Relaxed point defects in Pb5Zr3Ti2O15 (Cm)

Each is one defect in a periodic cell, named by the atoms that it adds and removes. Nearby atoms may have rearranged, and its site needn't be the most stable one. Unless it was free, the lattice is the bulk crystal's, which may come from another functional.

Co in place of one Ti atom (CoO60Pb20Ti7Zr12, charge +1, atomic moments summing to 1.9 μB), loosely relaxed in r2SCAN:
100
Lattice="6.7094 2.8896 6.9401 8.6431 -8.6689 0.0107 10.5767 2.8896 -6.9188" pbc="T T T"
O 15.188 -2.839 -6.054
Pb 14.719 -0.017 -5.867
O 17.867 -4.377 -5.36
O 9.28 1.48 -5.37
Ti 13.458 -2.999 -5.053
O 11.574 2.912 -4.722
Pb 20.029 -2.84 -4.109
O 13.852 -1.423 -4.088
Pb 11.378 0.042 -4.142
O 13.812 1.413 -4.1
O 13.894 -4.358 -3.965
Zr 18.214 -5.759 -3.769
O 16.222 -5.832 -3.406
O 16.261 0.059 -3.247
Pb 16.28 2.855 -2.78
Pb 16.331 -2.908 -2.724
Pb 7.763 -0.067 -2.727
O 10.127 -4.422 -2.506
O 18.731 -4.218 -2.508
O 18.835 -1.466 -2.496
O 10.092 -1.343 -2.512
O 10.143 1.412 -2.497
Zr 14.36 -5.832 -2.353
Zr 14.333 -0.005 -2.435
O 12.357 -0.001 -1.876
O 12.384 -5.802 -1.827
O 21.033 -2.896 -1.808
Pb 12.305 -2.868 -1.372
Pb 3.502 -0.031 -1.414
Pb 20.863 -0.012 -1.413
Pb 12.194 2.868 -1.397
O 15.023 -4.316 -1.215
O 14.829 -1.56 -1.242
O 6.312 -1.392 -1.219
O 6.366 1.379 -1.164
O 14.866 1.564 -1.247
O 15.087 4.317 -1.197
Ti 10.538 -5.782 -0.913
Ti 19.182 -2.873 -0.91
Ti 10.553 -0.011 -0.94
O 17.397 2.71 -0.698
O 8.679 -5.771 -0.556
O 17.313 -2.832 -0.56
O 8.706 -0.003 -0.532
Pb 8.643 -8.623 0.001
Pb 8.682 -2.927 -0.016
O 2.31 -1.633 -0.025
Pb 17.465 0.201 -0.016
O 19.63 1.501 0.004
Pb 8.591 2.828 -0.034
O 10.998 -7.313 0.188
O 11.021 -4.343 0.188
O 19.658 -4.325 0.187
O 11.088 -1.467 0.178
O 19.679 -1.385 0.207
O 11.075 1.464 0.188
Zr 6.601 -5.755 0.392
Zr 15.356 -2.843 0.377
Zr 6.567 -0.044 0.382
Zr 15.266 2.891 0.381
O 4.574 -0.105 0.835
O 13.326 -3.015 0.863
O 13.322 2.987 0.896
Pb 13.292 -5.538 1.294
Pb 21.858 -3.046 1.319
Pb 13.225 0.004 1.32
O 15.905 -4.433 1.561
O 7.361 -4.299 1.603
O 7.399 -1.453 1.592
O 15.871 -1.405 1.645
O 7.326 1.428 1.597
O 15.972 1.407 1.564
Ti 11.49 -2.87 1.835
Ti 11.451 2.864 1.832
Ti 2.857 0.127 1.875
O 9.671 -2.855 2.214
O 18.291 0 2.204
O 9.625 2.867 2.218
Pb 9.376 -0.042 2.585
Pb 18.121 -2.924 2.847
O 11.946 -4.344 2.9
O 20.552 -4.318 2.9
O 12.007 -1.424 2.877
O 11.97 1.433 2.877
O 11.982 -7.223 2.987
Zr 7.588 -2.899 3.131
Zr 16.265 -5.799 3.158
Zr 16.299 -0.009 3.161
O 14.289 -5.706 3.534
O 14.299 0.046 3.582
Pb 14.427 -2.857 4.205
O 16.859 -4.3 4.43
O 8.248 -1.323 4.367
O 8.149 1.316 4.416
Zr 12.381 0.005 4.531
Zr 12.425 -5.751 4.576
O 10.386 0.015 5.081
O 13.031 -4.244 5.74
O 13.011 -1.487 5.721
Co 8.576 -0.026 5.723

Co in place of one Ti atom (CoO60Pb20Ti7Zr12, charge +3, atomic moments summing to 1.9 μB), loosely relaxed in r2SCAN:
100
Lattice="6.7094 2.8896 6.9401 8.6431 -8.6689 0.0107 10.5767 2.8896 -6.9188" pbc="T T T"
O 15.156 -2.989 -6.104
Pb 14.929 0.059 -5.732
O 9.231 1.489 -5.36
O 17.921 -4.345 -5.349
Ti 13.535 -2.945 -5.015
O 11.576 2.852 -4.744
O 11.663 -2.692 -4.591
Pb 20.017 -2.801 -4.159
Pb 11.421 0.132 -4.163
O 14.029 -1.453 -4.053
O 13.79 1.386 -4.142
O 13.868 -4.379 -3.986
Zr 18.215 -5.756 -3.784
O 16.232 -5.781 -3.359
O 16.238 0.154 -3.302
Pb 16.281 -2.894 -2.77
Pb 16.289 2.848 -2.809
Pb 7.715 -0.03 -2.736
O 10.13 -4.46 -2.546
O 18.838 -4.239 -2.511
O 18.757 -1.508 -2.549
O 10.009 -1.353 -2.475
O 10.159 1.417 -2.511
Zr 14.35 -5.796 -2.354
Zr 14.335 0.018 -2.398
O 12.338 -0.018 -1.9
O 12.371 -5.924 -1.826
O 21.037 -2.766 -1.716
Pb 20.804 -0.08 -1.469
Pb 3.587 0.157 -1.455
Pb 12.207 2.818 -1.41
Pb 12.35 -2.84 -1.341
O 14.88 -4.272 -1.16
O 14.897 -1.526 -1.248
O 6.387 -1.429 -1.215
O 6.261 1.324 -1.224
O 14.759 1.602 -1.245
O 15.152 4.316 -1.189
Ti 19.118 -2.959 -0.991
Ti 10.517 -0.013 -0.954
Ti 10.539 -5.765 -0.921
O 17.268 -3.003 -0.651
O 17.352 2.373 -0.703
O 8.699 -5.774 -0.531
O 8.679 0.081 -0.534
O 2.124 -1.768 -0.062
Pb 8.626 -8.532 -0.038
Pb 8.651 -2.877 -0.032
O 19.619 1.429 0.017
Pb 8.665 2.802 -0.007
O 11.008 -7.316 0.214
O 11.09 -4.342 0.169
O 19.648 -4.266 0.214
O 11.05 -1.445 0.174
O 19.314 -1.22 0.153
O 11.053 1.492 0.175
Pb 17.61 0.302 0.306
Zr 6.585 -5.764 0.375
Zr 15.391 -2.846 0.371
Zr 6.588 -0.015 0.38
Zr 15.244 2.902 0.37
O 4.568 -0.139 0.83
O 13.357 -2.871 0.914
O 13.309 2.983 0.908
Pb 13.307 -5.541 1.318
Pb 21.867 -3.072 1.332
Pb 13.173 -0.04 1.296
O 16.253 -1.249 1.366
O 16.031 1.394 1.526
O 7.242 1.521 1.541
O 7.256 -4.267 1.58
O 7.386 -1.436 1.591
O 15.955 -4.307 1.671
Ti 11.48 -2.881 1.844
Ti 11.47 2.85 1.845
Ti 2.844 0.149 1.867
O 9.646 -2.925 2.187
O 9.627 2.848 2.241
Pb 9.453 -0.036 2.674
Pb 18.113 -2.998 2.782
O 11.951 -4.334 2.915
O 20.567 -4.339 2.912
O 11.909 -1.407 2.883
O 11.974 1.419 2.888
O 11.946 -7.221 3.012
Zr 7.583 -2.896 3.114
Zr 16.254 -5.828 3.186
Zr 16.311 0.007 3.223
O 14.272 -5.721 3.531
O 14.305 -0.075 3.498
Pb 14.428 -2.891 4.2
O 8.354 -1.395 4.388
O 8.056 1.214 4.386
O 16.852 -4.349 4.475
Zr 12.416 -5.764 4.596
Zr 12.377 -0.009 4.55
O 10.406 0.033 5.093
O 13.107 -4.277 5.742
O 13.018 -1.519 5.71
Co 8.581 -0.111 5.735

Co in place of one Ti atom (CoO60Pb20Ti7Zr12, charge -3, atomic moments summing to 2.1 μB), loosely relaxed in r2SCAN:
100
Lattice="6.7094 2.8896 6.9401 8.6431 -8.6689 0.0107 10.5767 2.8896 -6.9188" pbc="T T T"
Pb 10.652 2.887 -6.854
O 15.213 -3.006 -6.093
O 17.807 -4.4 -5.359
O 9.256 1.449 -5.329
Ti 13.424 -2.841 -5.115
O 11.438 2.943 -4.637
Pb 20.258 -3.231 -4.224
Pb 11.56 0.292 -4.224
O 13.855 -4.388 -4.076
O 13.96 -1.535 -3.979
O 13.785 1.252 -3.995
Zr 18.172 -5.773 -3.756
O 16.181 -5.811 -3.367
O 16.253 0.093 -3.377
Pb 7.645 0.016 -2.778
Pb 16.343 2.845 -2.754
Pb 16.333 -2.857 -2.728
O 10.133 -4.353 -2.539
O 18.767 -4.264 -2.499
O 10.06 -1.357 -2.485
O 10.177 1.393 -2.517
Zr 14.303 -5.758 -2.398
O 18.653 -1.518 -2.412
Zr 14.345 0.012 -2.404
O 12.341 -5.76 -1.879
O 21.016 -2.848 -1.838
O 12.38 -0.068 -1.83
Pb 12.206 -2.832 -1.389
Pb 20.883 -0.067 -1.363
Pb 12.244 2.874 -1.393
O 6.321 -1.381 -1.261
Pb 3.646 -0.003 -1.289
O 6.224 1.36 -1.254
O 14.902 -4.252 -1.222
O 15.074 -1.494 -1.208
O 14.904 1.527 -1.221
O 14.968 4.279 -1.184
Ti 10.538 -5.749 -0.984
Ti 19.149 -2.902 -0.98
Ti 10.52 0.009 -0.997
O 8.654 -5.702 -0.554
O 8.658 0.087 -0.62
O 17.295 2.807 -0.582
O 17.306 -3.01 -0.531
Pb 17.34 -5.706 0.016
Pb 8.735 -2.97 -0.001
Pb 17.323 0.029 -0.002
O 2.36 -1.543 0.149
O 11.025 -7.137 0.16
O 19.679 -4.388 0.16
O 11.019 -4.23 0.176
O 19.653 -1.499 0.183
O 10.969 -1.427 0.153
O 19.668 1.341 0.187
O 11.047 1.459 0.153
Zr 6.636 -5.772 0.372
Zr 15.276 -2.89 0.398
Zr 6.743 -0.005 0.364
Zr 15.287 2.891 0.385
O 13.287 -2.763 0.847
O 4.779 -0.062 0.858
O 13.298 2.879 0.876
Pb 21.752 -2.82 1.286
Pb 4.509 -2.604 1.317
Pb 13.135 -0.016 1.279
Pb 13.167 -6.03 1.359
O 15.91 1.341 1.521
O 15.951 -4.374 1.596
O 7.265 -4.267 1.554
O 7.379 -1.471 1.588
O 16.007 -1.45 1.614
Co 2.796 -0.007 1.584
O 7.29 1.518 1.571
Ti 11.506 -2.93 1.818
Ti 11.49 2.902 1.814
O 9.649 -2.901 2.225
O 18.283 -0.011 2.227
O 9.632 2.891 2.195
Pb 18.045 -2.795 2.749
O 11.91 -1.382 2.849
Pb 9.464 -0.071 2.774
O 11.885 -7.047 2.941
O 12.033 -4.267 2.92
O 20.581 -4.331 2.89
O 11.951 1.448 2.881
Zr 7.667 -2.963 3.143
Zr 16.283 0.075 3.149
Zr 16.306 -5.784 3.179
O 14.283 -0.004 3.513
O 14.321 -5.81 3.563
Pb 14.416 -2.92 4.192
O 16.773 -4.221 4.425
O 8.212 -1.397 4.372
O 8.175 1.346 4.405
Zr 12.429 -5.803 4.546
Zr 12.408 -0.017 4.523
O 10.443 -0.009 5.058
O 13.063 -4.247 5.692
O 12.974 -1.525 5.69
Ti 8.606 -0.046 5.944

Co in place of one Ti atom (CoO60Pb20Ti7Zr12, charge -2, atomic moments summing to 3 μB), loosely relaxed in r2SCAN:
100
Lattice="6.7094 2.8896 6.9401 8.6431 -8.6689 0.0107 10.5767 2.8896 -6.9188" pbc="T T T"
O 15.223 -2.982 -6.105
Pb 15.133 0.152 -5.583
O 17.868 -4.377 -5.333
O 9.304 1.44 -5.322
Ti 13.425 -2.858 -5.113
O 11.518 2.934 -4.691
Pb 20.23 -3.18 -4.215
Pb 11.507 0.205 -4.2
O 13.883 -4.39 -4.09
O 13.977 -1.541 -3.987
O 13.823 1.23 -4.008
Zr 18.17 -5.775 -3.782
O 16.255 0.02 -3.393
O 16.225 -5.84 -3.295
Pb 16.28 -2.849 -2.752
Pb 7.544 0.055 -2.797
O 10.117 -4.344 -2.552
O 18.861 -4.301 -2.499
O 10.095 -1.342 -2.502
O 10.24 1.409 -2.527
Zr 14.293 -5.741 -2.413
O 18.682 -1.544 -2.443
Zr 14.352 0.03 -2.384
O 12.328 -5.721 -1.901
O 21.046 -2.814 -1.829
O 12.402 -0.071 -1.814
Pb 12.194 -2.799 -1.416
Pb 20.924 -0.088 -1.371
Pb 12.183 2.871 -1.424
O 6.271 -1.363 -1.257
Pb 3.631 0.017 -1.299
O 6.179 1.364 -1.254
O 14.893 -4.237 -1.231
O 15.077 -1.495 -1.218
O 14.971 1.515 -1.207
O 15.001 4.292 -1.173
Ti 10.534 -5.718 -0.984
Ti 19.133 -2.894 -1.006
Ti 10.477 0.011 -1.007
O 8.667 -5.675 -0.571
O 17.313 -3.009 -0.557
O 8.628 0.105 -0.633
O 17.33 2.843 -0.57
Pb 17.292 -5.723 -0.001
Pb 8.685 -2.969 -0.013
Pb 0.138 -0.058 0.042
Pb 17.299 0.025 0
O 11.037 -7.127 0.121
O 2.364 -1.505 0.106
O 10.966 -1.405 0.148
O 11.038 1.467 0.149
O 19.72 -4.358 0.173
O 11.003 -4.229 0.154
O 19.673 -1.498 0.177
O 19.677 1.367 0.187
Zr 6.646 -5.792 0.372
Zr 15.257 -2.878 0.391
Zr 6.691 -0.003 0.37
Zr 15.269 2.895 0.387
O 13.274 -2.764 0.842
O 4.699 -0.018 0.868
O 13.307 2.869 0.9
Pb 21.65 -2.87 1.199
Pb 13.063 0.01 1.235
Pb 13.189 -5.944 1.342
O 7.262 -4.258 1.534
O 15.964 1.365 1.522
O 7.256 1.537 1.542
O 15.942 -4.365 1.574
O 7.314 -1.469 1.587
O 16.012 -1.433 1.597
Ti 11.494 -2.914 1.814
Co 2.883 -0.019 1.821
Ti 11.469 2.901 1.806
O 9.632 -2.888 2.203
O 18.3 -0.016 2.23
O 9.617 2.899 2.176
Pb 18.023 -2.781 2.746
O 11.896 -1.382 2.845
Pb 9.462 -0.054 2.777
O 11.905 -7.037 2.931
O 12.012 -4.267 2.902
O 20.595 -4.339 2.892
O 11.92 1.446 2.877
Zr 7.673 -2.965 3.141
Zr 16.248 0.085 3.144
Zr 16.303 -5.766 3.17
O 14.315 -5.778 3.541
O 14.269 0.015 3.519
Pb 14.417 -2.903 4.178
Pb 5.845 -0.024 4.18
O 16.76 -4.198 4.403
O 8.172 -1.39 4.377
O 8.145 1.342 4.376
Zr 12.4 -0.015 4.522
Zr 12.443 -5.801 4.555
O 10.417 -0.032 5.032
O 13.064 -4.23 5.683
O 12.985 -1.51 5.696
Ti 8.62 -0.065 5.965

Co in place of one Ti atom (CoO60Pb20Ti7Zr12, atomic moments summing to 1 μB), loosely relaxed in r2SCAN:
100
Lattice="6.7094 2.8896 6.9401 8.6431 -8.6689 0.0107 10.5767 2.8896 -6.9188" pbc="T T T"
O 15.203 -2.863 -6.042
Pb 14.728 -0.014 -5.9
O 17.878 -4.376 -5.359
O 9.286 1.477 -5.367
Ti 13.446 -2.972 -5.064
O 11.573 2.905 -4.725
Pb 20.023 -2.854 -4.114
O 13.845 -1.434 -4.07
Pb 11.391 0.047 -4.15
O 13.817 1.419 -4.082
O 13.883 -4.356 -3.982
Zr 18.211 -5.761 -3.774
O 16.217 -5.816 -3.412
O 16.272 0.038 -3.224
Pb 16.299 2.877 -2.761
Pb 16.329 -2.91 -2.725
Pb 7.772 -0.07 -2.726
O 10.123 -4.419 -2.504
O 18.726 -4.221 -2.519
O 18.837 -1.474 -2.5
O 10.09 -1.34 -2.516
O 10.138 1.405 -2.502
Zr 14.357 -5.834 -2.363
Zr 14.34 -0.003 -2.438
O 12.354 -0.003 -1.882
O 12.382 -5.788 -1.836
O 21.029 -2.917 -1.817
Pb 12.312 -2.869 -1.373
Pb 3.487 -0.054 -1.412
Pb 20.841 0.024 -1.397
Pb 12.216 2.88 -1.39
O 15.006 -4.313 -1.226
O 14.814 -1.565 -1.236
O 6.305 -1.39 -1.217
O 6.371 1.387 -1.166
O 14.852 1.557 -1.239
O 15.045 4.317 -1.203
Ti 10.538 -5.778 -0.915
Ti 19.18 -2.87 -0.915
Ti 10.559 -0.011 -0.94
O 17.367 2.739 -0.66
O 8.682 -5.767 -0.559
O 17.306 -2.851 -0.562
O 8.707 -0.01 -0.534
Pb 17.475 0.241 -0.062
Pb 8.683 -2.921 -0.014
O 2.322 -1.596 0.005
Pb 0.039 0.007 -0.023
Pb 8.601 2.832 -0.036
O 19.63 1.466 0.058
O 10.994 -7.301 0.181
O 11.018 -4.341 0.192
O 19.659 -4.331 0.183
O 11.091 -1.469 0.176
O 19.689 -1.415 0.202
O 11.073 1.467 0.183
Zr 6.609 -5.765 0.39
Zr 15.357 -2.844 0.378
Zr 6.573 -0.038 0.381
Zr 15.283 2.897 0.371
O 4.587 -0.078 0.849
O 13.324 -3.022 0.855
O 13.321 2.977 0.89
Pb 13.28 -5.554 1.292
Pb 21.837 -3.017 1.309
Pb 13.256 0.016 1.327
O 15.899 -4.445 1.548
O 7.374 -4.304 1.603
O 7.39 -1.457 1.593
O 7.331 1.427 1.593
O 15.944 1.397 1.566
O 15.824 -1.434 1.686
Ti 11.496 -2.867 1.829
Ti 11.456 2.867 1.825
Ti 2.863 0.11 1.871
O 9.675 -2.845 2.216
O 18.277 -0.015 2.204
O 9.627 2.867 2.212
Pb 9.384 -0.034 2.622
Pb 18.122 -2.905 2.846
O 11.949 -4.342 2.893
O 20.552 -4.315 2.892
O 12.019 -1.424 2.877
O 11.969 1.433 2.875
O 11.972 -7.219 2.971
Zr 7.59 -2.9 3.135
Zr 16.268 -5.797 3.155
Zr 16.31 -0.009 3.154
O 14.288 -5.726 3.528
O 14.3 0.064 3.586
Pb 14.437 -2.858 4.207
O 16.85 -4.293 4.421
O 8.243 -1.335 4.383
O 8.152 1.324 4.41
Zr 12.383 0.004 4.532
Zr 12.416 -5.743 4.569
O 10.397 -0.007 5.089
O 13.033 -4.242 5.733
O 13.023 -1.48 5.726
Co 8.575 -0.021 5.736

Co in place of one Ti atom (CoO60Pb20Ti7Zr12, charge +2, atomic moments summing to 2.7 μB), loosely relaxed in r2SCAN:
100
Lattice="6.7094 2.8896 6.9401 8.6431 -8.6689 0.0107 10.5767 2.8896 -6.9188" pbc="T T T"
O 15.175 -2.821 -6.061
Pb 14.729 0.001 -5.838
O 17.862 -4.376 -5.369
O 9.283 1.48 -5.365
Ti 13.454 -3.008 -5.05
O 11.57 2.929 -4.723
Pb 20.03 -2.827 -4.114
O 13.845 -1.415 -4.101
Pb 11.376 0.049 -4.141
O 13.794 1.407 -4.114
O 13.889 -4.356 -3.956
Zr 18.214 -5.752 -3.772
O 16.223 -5.816 -3.402
O 16.248 0.077 -3.275
Pb 16.258 2.861 -2.786
Pb 16.318 -2.934 -2.727
Pb 7.766 -0.072 -2.728
O 10.123 -4.435 -2.504
O 18.73 -4.198 -2.511
O 18.848 -1.438 -2.484
O 10.09 -1.335 -2.52
O 10.153 1.418 -2.503
Zr 14.332 -0.006 -2.433
Zr 14.364 -5.838 -2.349
O 12.353 0.004 -1.885
O 12.386 -5.818 -1.821
O 21.033 -2.862 -1.799
Pb 12.321 -2.869 -1.363
Pb 20.834 -0.055 -1.419
Pb 3.503 -0.004 -1.416
Pb 12.199 2.857 -1.396
O 14.86 1.566 -1.25
O 15.015 -4.312 -1.213
O 14.824 -1.559 -1.242
O 6.324 -1.397 -1.214
O 6.364 1.372 -1.163
O 15.096 4.319 -1.196
Ti 10.538 -5.775 -0.912
Ti 19.17 -2.883 -0.915
Ti 10.559 -0.012 -0.939
O 17.395 2.682 -0.716
O 8.683 -5.801 -0.551
O 17.308 -2.82 -0.565
O 8.712 0.001 -0.531
Pb 8.632 -8.583 0.001
Pb 8.693 -2.901 -0.02
O 2.286 -1.652 -0.04
Pb 17.42 0.175 0.006
O 19.624 1.515 -0.027
Pb 8.608 2.8 -0.026
O 11.004 -7.325 0.193
O 11.025 -4.35 0.193
O 19.653 -4.319 0.183
O 11.084 -1.469 0.175
O 19.667 -1.368 0.208
O 11.073 1.468 0.187
Zr 6.592 -5.746 0.389
Zr 15.361 -2.852 0.381
Zr 6.565 -0.045 0.383
Zr 15.265 2.898 0.385
O 4.57 -0.125 0.835
O 13.328 -3.013 0.865
O 13.32 2.993 0.897
Pb 13.297 -5.537 1.298
Pb 21.855 -3.05 1.32
Pb 13.247 -0.004 1.325
O 15.915 -4.429 1.573
O 7.361 -4.298 1.608
O 7.414 -1.446 1.594
O 15.881 -1.384 1.621
O 7.326 1.429 1.595
O 15.968 1.404 1.56
Ti 11.493 -2.87 1.841
Ti 11.458 2.856 1.837
Ti 2.847 0.142 1.873
O 9.673 -2.853 2.216
O 18.289 0.014 2.199
O 9.63 2.855 2.222
Pb 9.392 -0.046 2.595
Pb 18.127 -2.948 2.849
O 11.948 -4.344 2.905
O 20.551 -4.318 2.902
O 12.008 -1.424 2.879
O 11.976 1.43 2.881
O 11.981 -7.223 2.996
Zr 7.581 -2.899 3.122
Zr 16.266 -5.806 3.158
Zr 16.306 -0.012 3.17
O 14.293 -5.706 3.541
O 14.302 0.043 3.578
Pb 14.429 -2.858 4.209
O 16.875 -4.323 4.438
O 8.283 -1.327 4.363
O 8.149 1.283 4.411
Zr 12.384 0.002 4.536
Zr 12.426 -5.748 4.578
O 10.387 0.016 5.073
O 13.021 -4.237 5.742
O 13.032 -1.485 5.723
Co 8.58 -0.047 5.72
